Relaxed structures: P-43n Ag3PO4(110) on Pm-3m BaSnO3(110)

1 cell of Ag3PO4(110) on 2 of BaSnO3(110), with [001] along [1-10]; the film is strained by −2.5% and −2.5% in the plane and +4.1% along its normal. The learned potential PET-MAD placed the film on the substrate, for up to three pairs of terminations. DFT then relaxed up to 6 Å on each side of the interface, with the rest of the substrate held and the rest of the film rigid, and the same atoms of each slab alone.

The interface (36 Ag, 14 Ba, 90 O, 12 P and 14 Sn atoms), relaxed in r2SCAN+rVV10:
166
Lattice="0 5.8312 0 -8.2465 0 0 0 0 60.48" pbc="T T F"
O -6.184 4.471 7.173
O -2.061 4.471 7.173
Ba -8.245 5.684 8.181
Ba -4.122 5.684 8.181
O -8.245 2.621 8.325
O -4.122 2.621 8.325
Sn -6.183 2.974 8.422
Sn -2.06 2.974 8.422
O -6.185 1.304 9.62
O -2.061 1.304 9.62
O -6.188 4.23 9.993
O -2.065 4.23 9.993
O -4.124 0.017 11.252
O -0.001 0.017 11.252
Ba -4.126 2.889 11.303
Ba -0.003 2.889 11.303
Sn -6.185 5.826 11.256
Sn -2.062 5.826 11.256
O -6.185 1.458 12.725
O -2.062 1.458 12.725
O -6.185 4.373 12.725
O -2.062 4.373 12.725
Ba -4.123 0 14.183
Ba 0 0 14.183
Sn -6.185 2.916 14.183
O -4.123 2.916 14.183
Sn -2.062 2.916 14.183
O 0 2.916 14.183
O -6.185 1.458 15.641
O -2.062 1.458 15.641
O -6.185 4.373 15.641
O -2.062 4.373 15.641
Sn -6.185 0 17.098
O -4.123 0 17.098
Sn -2.062 0 17.098
O 0 0 17.098
Ba -4.123 2.916 17.098
Ba 0 2.916 17.098
O -6.185 1.458 18.556
O -2.062 1.458 18.556
O -6.185 4.373 18.556
O -2.062 4.373 18.556
Ba -4.123 0 20.014
Ba 0 0 20.014
Sn -6.185 2.916 20.014
O -4.123 2.916 20.014
Sn -2.062 2.916 20.014
O 0 2.916 20.014
O -6.185 1.458 21.472
O -2.062 1.458 21.472
O -6.185 4.373 21.472
O -2.062 4.373 21.472
Ba -8.221 2.9 22.844
O -8.244 0.072 22.927
Ba -4.152 2.903 22.896
O -4.13 5.817 22.852
Sn -2.081 5.824 22.928
Sn -6.17 5.828 22.973
O -6.267 4.221 24.213
O -1.966 4.226 24.172
O -2.137 1.25 24.57
O -6.141 1.292 24.633
Sn -2.069 2.927 25.647
O -4.133 2.833 25.843
Sn -6.174 2.98 25.791
O -0.008 2.657 25.878
Ba -0.027 5.747 25.915
Ba -4.158 5.774 26.706
O -2.046 4.304 27.069
O -6.304 4.441 27.099
Ag -2.83 2.666 28.266
Ag -0.121 3.313 28.353
O -0.418 0.136 28.535
O -5.642 1.816 28.522
O -2.838 0.635 29.093
Ag -6.521 5.668 29.289
O -4.399 3.805 29.512
P -1.384 0.524 29.651
P -5.509 2.737 29.761
O -6.82 3.488 30.098
O -0.955 1.889 30.233
O -1.403 5.301 30.803
O -5.134 1.911 31.025
Ag -4.268 5.635 30.965
Ag -2.651 3.293 31.083
Ag -7.61 1.987 31.943
Ag -7.744 4.968 31.931
O -1.613 2.376 32.912
O -5.697 5.293 32.892
Ag -4.81 3.205 32.998
Ag -2.4 0.273 33.058
O -6.961 1.255 34.115
O -0.307 4.165 34.119
P -5.695 0.365 34.158
O -4.427 1.25 34.201
P -1.575 3.28 34.162
O -2.84 4.171 34.206
Ag -0.549 0.309 35.321
Ag -6.702 3.225 35.309
O -1.546 2.395 35.431
O -5.722 5.314 35.428
Ag -3.638 1.802 36.363
Ag -3.636 4.714 36.366
O -5.726 2.398 37.296
O -1.545 5.312 37.294
Ag -6.695 0.309 37.421
Ag -0.558 3.224 37.41
O -2.838 1.255 38.52
O -4.431 4.165 38.524
P -1.572 0.365 38.563
O -0.304 1.25 38.606
P -5.698 3.28 38.567
O -6.963 4.171 38.611
Ag -4.673 0.309 39.725
Ag -2.578 3.225 39.713
O -5.669 2.395 39.836
O -1.598 5.314 39.833
Ag -7.762 1.802 40.768
Ag -7.759 4.714 40.771
O -1.602 2.398 41.701
O -5.668 5.312 41.699
Ag -2.572 0.309 41.826
Ag -4.681 3.224 41.815
O -6.961 1.255 42.925
O -0.307 4.165 42.929
P -5.695 0.365 42.968
O -4.427 1.25 43.011
P -1.575 3.28 42.972
O -2.84 4.171 43.016
Ag -0.549 0.309 44.13
Ag -6.702 3.225 44.118
O -1.546 2.395 44.24
O -5.722 5.314 44.238
Ag -3.638 1.802 45.173
Ag -3.636 4.714 45.176
O -5.726 2.398 46.106
O -1.545 5.312 46.103
Ag -6.695 0.309 46.231
Ag -0.558 3.224 46.22
O -2.838 1.255 47.33
O -4.431 4.165 47.334
P -1.572 0.365 47.373
O -0.304 1.25 47.416
P -5.698 3.28 47.377
O -6.963 4.171 47.421
Ag -4.834 0.274 48.486
Ag -2.462 3.147 48.534
O -1.604 5.283 48.636
O -5.665 2.413 48.669
Ag -7.692 2.291 49.666
Ag -7.936 5.177 49.701
Ag -2.702 0.276 50.415
Ag -4.471 3.577 50.448
O -1.468 2.416 50.582
O -5.983 5.446 50.552
O -4.389 1.376 51.39
P -5.633 0.546 51.764
O -6.809 1.512 52.017
P -1.578 3.132 51.982
O -2.829 4.037 51.978
O -0.31 4.006 52.155
Ag -0.499 0.283 52.504
Ag -6.225 3.513 52.681
O -5.35 5.493 52.998
O -1.661 2.067 53.092
Ag -3.101 0.214 53.289

The strained slab of P-43n Ag3PO4(110) alone (36 Ag, 48 O and 12 P atoms), relaxed in r2SCAN+rVV10:
96
Lattice="0 5.8312 0 -8.2465 0 0 0 0 38.4" pbc="T T F"
Ag -3.103 3.199 6.65
O -1.656 5.031 6.877
O -5.355 2.623 6.97
Ag -6.245 0.63 7.274
Ag -0.503 3.238 7.489
O -0.314 1.131 7.813
P -1.583 0.259 7.994
O -2.834 1.163 7.999
O -6.803 4.458 7.986
P -5.633 3.48 8.223
O -4.379 4.288 8.609
O -5.988 2.532 9.42
O -1.469 5.371 9.389
Ag -4.479 0.661 9.509
Ag -2.668 3.191 9.527
Ag -7.931 2.272 10.281
Ag -7.696 5.213 10.308
O -1.604 2.388 11.336
O -5.661 5.352 11.301
Ag -2.47 0.254 11.434
Ag -4.809 3.217 11.473
O -6.959 1.281 12.549
P -5.693 0.391 12.593
O -4.425 1.276 12.636
P -1.572 3.306 12.597
O -2.837 4.197 12.64
O -0.305 4.191 12.554
Ag -6.699 3.251 13.743
Ag -0.547 0.335 13.755
O -1.544 2.421 13.865
O -5.719 5.34 13.863
Ag -3.636 1.828 14.797
Ag -3.633 4.74 14.801
O -5.723 2.424 15.731
O -1.542 5.338 15.728
Ag -0.556 3.25 15.845
Ag -6.693 0.335 15.856
P -1.57 0.391 16.998
O -2.835 1.281 16.954
O -0.302 1.276 17.041
P -5.696 3.306 17.002
O -6.961 4.197 17.045
O -4.428 4.191 16.959
Ag -2.576 3.251 18.148
Ag -4.67 0.335 18.16
O -5.667 2.421 18.27
O -1.596 5.34 18.268
Ag -7.759 1.828 19.202
Ag -7.757 4.74 19.206
O -1.6 2.424 20.136
O -5.666 5.338 20.133
Ag -4.679 3.25 20.25
Ag -2.569 0.335 20.261
P -5.693 0.391 21.403
O -6.959 1.281 21.359
O -4.425 1.276 21.445
P -1.572 3.306 21.406
O -0.305 4.191 21.364
O -2.837 4.197 21.45
Ag -0.547 0.335 22.565
Ag -6.699 3.251 22.553
O -1.544 2.421 22.675
O -5.719 5.34 22.673
Ag -3.636 1.828 23.607
Ag -3.633 4.74 23.611
O -5.723 2.424 24.54
O -1.542 5.338 24.538
Ag -6.693 0.335 24.666
Ag -0.556 3.25 24.654
P -1.57 0.391 25.808
O -2.835 1.281 25.764
P -5.696 3.306 25.811
O -4.428 4.191 25.769
O -0.302 1.276 25.85
O -6.961 4.197 25.855
Ag -4.831 0.3 26.92
Ag -2.459 3.173 26.968
O -5.662 2.439 27.104
O -1.602 5.309 27.071
Ag -7.689 2.317 28.101
Ag -7.933 5.203 28.136
Ag -2.7 0.301 28.849
Ag -4.469 3.603 28.882
O -1.465 2.442 29.017
O -5.98 5.471 28.986
O -4.387 1.402 29.824
P -5.63 0.572 30.199
P -1.575 3.158 30.417
O -2.827 4.063 30.413
O -6.806 1.538 30.451
O -0.307 4.032 30.59
Ag -0.496 0.309 30.938
Ag -6.222 3.539 31.115
O -5.348 5.519 31.433
O -1.659 2.092 31.526
Ag -3.099 0.24 31.724
